Relaxed structures from a DFT study of the Σ83 (119)[1-10] symmetric tilt grain boundary in diamond-cubic C

They can include metastable forms and reference structures, such as a clean host or a free molecule. Learned potentials proposed many of the starting structures, and made any amorphous part.

The cleaved cell (C208), relaxed in r2SCAN:
208
Lattice="5.0347 0 0 -1.2587 11.467 0 0 0 33.663" pbc="T T F"
C 3.783 5.137 6.794
C 1.266 5.154 6.802
C -0.497 10.865 6.787
C 3.025 10.866 6.787
C 1.264 3.781 7.021
C 3.785 3.769 7.021
C -0.561 8.279 7.141
C 3.089 8.277 7.141
C 1.211 0.569 7.345
C 3.836 0.569 7.346
C -0.002 5.709 7.404
C 2.533 5.701 7.405
C -0.06 9.647 7.566
C 2.588 9.647 7.567
C 2.523 3.419 7.764
C 0.008 3.455 7.784
C -0.042 7.123 8
C 2.572 7.119 8.001
C 2.523 0.813 8.059
C 0.007 1.014 8.083
C 1.264 9.78 8.399
C 0.006 4.738 8.631
C 2.526 4.722 8.63
C 3.782 9.851 8.606
C 2.523 2.239 8.76
C 0.008 2.308 8.798
C 1.265 7.317 8.853
C 3.782 7.241 8.993
C 1.264 11.184 9.165
C 3.782 11.231 9.242
C 1.268 4.859 9.457
C 3.782 4.85 9.466
C 1.264 8.694 9.537
C 3.781 8.689 9.621
C 1.273 2.392 9.693
C 3.776 2.387 9.69
C 1.267 6.237 10.056
C 3.781 6.213 10.108
C 0.011 11.357 10.071
C 2.517 11.355 10.069
C 1.273 3.739 10.482
C 3.779 3.728 10.479
C 0.009 8.842 10.464
C 2.519 8.842 10.463
C 1.272 1.283 10.767
C 3.775 1.279 10.762
C 0.008 6.365 10.949
C 2.522 6.366 10.949
C 0.005 10.243 11.13
C 2.52 10.243 11.127
C 0.005 3.864 11.358
C 2.533 3.869 11.362
C 0.005 7.743 11.572
C 2.521 7.743 11.571
C 0.002 1.412 11.655
C 2.528 1.422 11.662
C 0.006 5.244 12.05
C 2.527 5.244 12.05
C 1.264 10.398 11.978
C 3.777 10.375 12.018
C 0.009 2.777 12.424
C 2.535 2.781 12.427
C 1.264 7.887 12.407
C 3.778 7.88 12.465
C 0.002 0.305 12.705
C 2.523 0.312 12.702
C 1.269 5.366 12.912
C 3.78 5.403 12.97
C 1.26 9.304 12.995
C 3.773 9.246 13.099
C 1.276 2.897 13.311
C 3.794 2.926 13.337
C 1.266 6.763 13.482
C 1.259 0.438 13.581
C 3.781 0.44 13.589
C 3.776 6.8 13.63
C 0.044 9.412 13.888
C 2.465 9.412 13.906
C 1.269 4.236 14.045
C 3.786 4.318 14.113
C 1.285 1.797 14.366
C 3.804 1.81 14.369
C 0.077 6.93 14.424
C 2.441 6.95 14.457
C -0.001 10.769 14.569
C 2.506 10.759 14.583
C 0.4 8.324 14.9
C 0.052 4.423 15.004
C 2.484 4.43 15.006
C 2.058 8.358 14.953
C 0.036 1.896 15.269
C 2.561 1.915 15.27
C 3.767 10.83 15.443
C 1.248 10.883 15.419
C 0.414 5.863 15.526
C 2.105 5.87 15.532
C 2.522 3.256 16.149
C 0.061 0.679 16.199
C 2.593 0.711 16.192
C 0.021 3.243 16.153
C -0.04 8.797 16.22
C 2.393 8.887 16.337
C 3.719 9.621 16.415
C 1.048 9.83 16.487
C 1.355 0.649 17.033
C 0.04 6.216 16.977
C 2.468 6.224 16.98
C 3.885 0.71 17.101
C 1.268 3.205 17.11
C 3.777 3.235 17.098
C 0.008 7.782 17.328
C 2.486 7.802 17.356
C 0.363 10.705 17.617
C 3.77 5.726 17.692
C 1.255 5.753 17.802
C -1.084 10.125 17.875
C 1.271 1.837 17.978
C 3.783 1.926 17.953
C 3.779 7.901 18.193
C 1.259 7.993 18.224
C 2.895 11.108 18.197
C 1.256 4.31 18.288
C 3.771 4.314 18.251
C 1.431 10.657 18.652
C 2.509 1.728 18.866
C -0.028 1.781 18.857
C 3.772 6.652 18.917
C 1.252 6.708 18.968
C 3.836 9.106 19.062
C -0.01 4.165 19.197
C 2.512 4.152 19.201
C 1.313 9.215 19.21
C 4.839 0.394 19.48
C 2.468 0.321 19.619
C -0.01 6.576 19.772
C 2.519 6.574 19.774
C -0.015 2.82 19.928
C 2.504 2.799 19.937
C 0.014 9.089 20.03
C 2.562 9.09 20.04
C 1.161 0.141 20.37
C -0.009 5.211 20.368
C 2.51 5.209 20.379
C 3.717 0.21 20.484
C 1.226 2.651 20.817
C 3.766 2.657 20.828
C -0.004 7.727 20.778
C 2.539 7.72 20.786
C -0.042 10.229 21.082
C 2.517 10.236 21.112
C 1.236 5.073 21.247
C 3.779 5.078 21.248
C 1.193 1.256 21.483
C 3.746 1.275 21.536
C 1.251 7.598 21.644
C 3.783 7.598 21.657
C 1.231 3.717 21.928
C 3.77 3.726 21.926
C 1.231 10.092 21.98
C 3.764 10.097 21.999
C 1.236 6.204 22.317
C 3.784 6.205 22.322
C -0.031 1.131 22.417
C 2.471 1.105 22.361
C 1.236 8.713 22.693
C 3.767 8.715 22.703
C -0.023 3.593 22.85
C 2.503 3.572 22.758
C 2.507 6.075 23.136
C 1.228 11.198 23.064
C 3.759 11.208 23.083
C -0.012 6.061 23.266
C 2.489 2.178 23.418
C -0.028 2.238 23.534
C -0.017 8.537 23.594
C 2.499 8.612 23.557
C 2.502 4.683 23.78
C -0.016 4.687 23.988
C -0.02 11.047 23.963
C 2.492 11.087 23.959
C 2.501 7.217 24.149
C 1.287 2.093 24.332
C 3.696 2.059 24.37
C -0.015 7.164 24.381
C -0.023 9.58 24.646
C 2.492 9.781 24.665
C 1.322 4.558 24.792
C 3.68 4.554 24.795
C 1.251 0.746 25.005
C 3.744 0.652 25.102
C 1.334 7.051 25.184
C 3.667 7.054 25.185
C 1.675 3.215 25.388
C 3.316 3.206 25.39
C 1.23 9.532 25.582
C 3.751 9.545 25.579
C 1.805 5.699 25.657
C 3.196 5.698 25.658
C 2.452 0.525 25.993
C 0.025 0.581 25.977
C 1.8 8.202 26.054
C 3.193 8.208 26.054
C 0.665 10.651 26.447
C -0.727 10.674 26.453
C 3.714 2.535 26.68
C 1.278 2.562 26.687
C -0.013 1.916 26.756
C 2.487 1.761 26.876
